Relaxed structures: Al(001) on Al2O3(11−20) (corundum structure)

The metal film is strained to fit the substrate, and the learned potential PET-MAD placed it. DFT then relaxed the substrate's upper half and the film's two nearest planes, with the rest of the film rigid.

The substrate's slab alone (32 Al and 48 O atoms), relaxed in r2SCAN+rVV10:
80
Lattice="-6.4652 5.094 0 -7.5065 -5.094 0 0 0 27.6385" pbc="T T F"
O -8.734 -0.003 5.5
O -1.748 -0.003 5.5
O -6.476 -1.809 5.753
O -10.989 1.808 5.753
O -4.003 1.808 5.753
O -5.955 3.285 5.753
Al -8.089 -1.332 6.388
Al -9.378 1.327 6.387
Al -2.392 1.327 6.387
Al -7.568 3.762 6.388
Al -6.262 -3.488 6.475
Al -11.724 -1.608 6.476
Al -4.738 -1.608 6.476
Al -5.741 1.606 6.475
O -8.024 -3.317 7.043
O -9.964 -1.778 7.046
O -2.978 -1.778 7.046
O -7.503 1.777 7.043
O -12.226 0 7.277
O -5.24 0 7.277
O -5.5 -2.547 7.971
O -4.98 2.546 7.971
O -7.736 -0.761 8.097
O -9.729 0.761 8.097
O -2.744 0.761 8.097
O -7.215 4.333 8.097
Al -8.445 -4.03 8.76
Al -9.541 -1.064 8.76
Al -2.555 -1.064 8.76
Al -6.073 -1.021 8.82
Al -11.392 1.021 8.821
Al -4.406 1.021 8.821
Al -7.925 1.064 8.76
Al -5.553 4.073 8.82
O -6.75 -4.314 9.521
O -11.235 -0.78 9.521
O -4.249 -0.781 9.521
O -6.23 0.78 9.521
O -8.993 -2.547 9.713
O -8.472 2.547 9.713
O -8.732 0 10.282
O -1.747 0 10.282
O -6.49 -1.76 10.479
O -10.975 1.76 10.479
O -3.99 1.76 10.479
O -5.969 3.334 10.479
Al -6.334 -3.57 11.158
Al -11.652 -1.524 11.157
Al -8.186 -1.483 11.224
Al -4.666 -1.524 11.157
Al -9.279 1.482 11.224
Al -5.813 1.524 11.158
Al -2.293 1.482 11.224
Al -7.666 3.611 11.224
O -7.997 -3.309 11.88
O -9.988 -1.786 11.88
O -3.002 -1.786 11.88
O -7.476 1.785 11.88
O -12.226 0 12.009
O -5.24 0 12.009
O -5.5 -2.548 12.713
O -4.979 2.546 12.713
O -7.764 -0.77 12.94
O -9.702 0.769 12.938
O -2.716 0.769 12.938
O -7.243 4.324 12.94
Al -6.001 -0.942 13.507
Al -11.463 0.94 13.507
Al -4.478 0.94 13.507
Al -5.481 4.152 13.507
Al -8.348 -3.88 13.594
Al -9.637 -1.217 13.595
Al -2.651 -1.217 13.595
Al -7.828 1.214 13.594
O -6.737 -4.359 14.23
O -11.248 -0.736 14.23
O -4.262 -0.736 14.23
O -6.217 0.734 14.23
O -8.993 -2.549 14.48
O -8.472 2.545 14.48

The strained film alone (36 Al atoms), relaxed in r2SCAN+rVV10:
36
Lattice="-6.4652 5.094 0 -7.5065 -5.094 0 0 0 27.6385" pbc="T T F"
Al -6.407 -3.411 16.573
Al -8.562 -1.713 16.573
Al -4.623 -1.147 16.573
Al -10.717 -0.015 16.573
Al -6.778 0.551 16.573
Al -2.839 1.117 16.573
Al -8.933 2.249 16.573
Al -4.995 2.815 16.573
Al -7.15 4.513 16.573
Al -8.377 -3.695 18.628
Al -10.532 -1.997 18.628
Al -6.593 -1.431 18.628
Al -2.654 -0.865 18.628
Al -12.687 -0.299 18.628
Al -8.748 0.267 18.628
Al -4.809 0.833 18.628
Al -10.903 1.965 18.628
Al -6.964 2.531 18.628
Al -6.409 -3.409 20.685
Al -8.564 -1.711 20.685
Al -4.626 -1.145 20.685
Al -10.719 -0.013 20.685
Al -6.781 0.553 20.685
Al -2.842 1.119 20.685
Al -8.936 2.251 20.685
Al -4.997 2.817 20.685
Al -7.152 4.515 20.685
Al -8.379 -3.692 22.679
Al -10.534 -1.994 22.679
Al -6.595 -1.428 22.679
Al -2.656 -0.862 22.679
Al -12.689 -0.296 22.679
Al -8.75 0.27 22.679
Al -4.811 0.836 22.679
Al -10.905 1.968 22.679
Al -6.966 2.534 22.679
